Relaxed surfaces of WAlO4 (C2/m)

Miller indices refer to the conventional cell with roughly a = 9.1 Å, b = 5.7 Å, c = 4.5 Å, beta = 92.3°. A slab's termination, or an adsorbate's site, needn't be the most stable one. Unless it was free, the lattice is the bulk crystal's, which may come from another functional.

A (20-1) slab (6 Al, 24 O and 6 W atoms), relaxed in RPBE:
36
Lattice="5.794 0 0 -2.897 6.4111 0 0 0 24.4456" pbc="T T F"
O 0.76 0.22 7.049
O 0.76 6.246 7.272
O -0.686 1.915 8.441
O 2.205 1.916 8.441
O -0.73 4.333 8.379
O 2.249 4.333 8.379
W -0.803 6.291 8.435
W 2.322 6.291 8.436
Al 0.759 3.111 8.592
Al 3.657 3.055 8.776
O 0.76 6.403 9.822
O -2.138 6.367 9.941
O 0.76 3.217 10.407
O 3.657 3.173 10.611
Al 3.657 0.019 11.774
O 2.183 1.256 11.913
O 5.131 1.256 11.913
W -0.549 3.194 11.915
W 2.069 3.194 11.915
O -0.663 5.133 11.918
O 2.183 5.133 11.918
Al -2.137 6.369 12.056
O 3.657 3.216 13.22
O 0.76 3.172 13.424
O 3.657 0.022 13.89
O -2.137 6.396 14.009
Al 3.657 3.334 15.055
Al 0.76 3.277 15.239
W 2.323 0.098 15.396
W 4.992 0.098 15.395
O -0.685 4.473 15.39
O 2.206 4.473 15.39
O -0.729 2.055 15.452
O 2.25 2.055 15.451
O 0.76 0.143 16.559
O 0.76 6.169 16.782

A (20-1) slab with CO added as an adsorbate (6 Al, 1 C, 25 O and 6 W atoms), relaxed in RPBE with the first 23 atoms held:
38
Lattice="5.794 0 0 -2.897 6.4111 0 0 0 24.4456" pbc="T T F"
O 0.76 0.22 5.799
O 0.76 6.246 6.022
O -0.73 4.333 7.129
O 2.249 4.333 7.129
O -0.686 1.915 7.191
O 2.205 1.916 7.191
W -0.803 6.291 7.185
W 2.322 6.291 7.186
Al 0.759 3.111 7.342
Al 3.657 3.055 7.526
O 0.76 6.403 8.572
O -2.138 6.367 8.691
O 0.76 3.217 9.157
O 3.657 3.173 9.361
Al 3.657 0.019 10.524
O 2.183 1.256 10.663
O 5.131 1.256 10.663
W -0.549 3.194 10.665
W 2.069 3.194 10.665
O -0.663 5.133 10.668
O 2.183 5.133 10.668
Al -2.137 6.369 10.806
O 0.76 3.172 12.174
O 3.657 3.215 11.948
O 3.657 0.008 12.606
O -2.137 6.397 12.739
Al 3.657 3.313 13.765
W 2.326 0.074 14.116
W 4.988 0.075 14.114
Al 0.76 3.252 14.061
O -0.702 4.468 14.108
O 2.222 4.468 14.109
O -0.754 2.032 14.154
O 2.274 2.032 14.154
O 0.761 0.154 15.296
O 0.76 6.171 15.527
C 0.759 3.235 16.362
O 0.759 3.229 17.496

A (20-1) slab with CO added as an adsorbate (6 Al, 1 C, 25 O and 6 W atoms), relaxed in RPBE with the first 23 atoms held:
38
Lattice="5.794 0 0 -2.897 6.4111 0 0 0 24.4456" pbc="T T F"
O 0.76 0.22 5.799
O 0.76 6.246 6.022
O -0.73 4.333 7.129
O 2.249 4.333 7.129
O -0.686 1.915 7.191
O 2.205 1.916 7.191
W -0.803 6.291 7.185
W 2.322 6.291 7.186
Al 0.759 3.111 7.342
Al 3.657 3.055 7.526
O 0.76 6.403 8.572
O -2.138 6.367 8.691
O 0.76 3.217 9.157
O 3.657 3.173 9.361
Al 3.657 0.019 10.524
O 2.183 1.256 10.663
O 5.131 1.256 10.663
W -0.549 3.194 10.665
W 2.069 3.194 10.665
O -0.663 5.133 10.668
O 2.183 5.133 10.668
Al -2.137 6.369 10.806
O 0.76 3.172 12.174
O 3.657 3.216 11.969
O 3.657 0.021 12.637
O -2.137 6.397 12.758
Al 3.657 3.335 13.804
Al 0.76 3.277 13.991
W 2.324 0.098 14.143
W 4.99 0.098 14.143
O -0.685 4.472 14.141
O 2.205 4.472 14.141
O -0.73 2.054 14.198
O 2.25 2.054 14.198
O 0.76 0.137 15.307
O 0.76 6.182 15.535
O 0.663 3.09 17.562
C 0.515 3.051 18.693
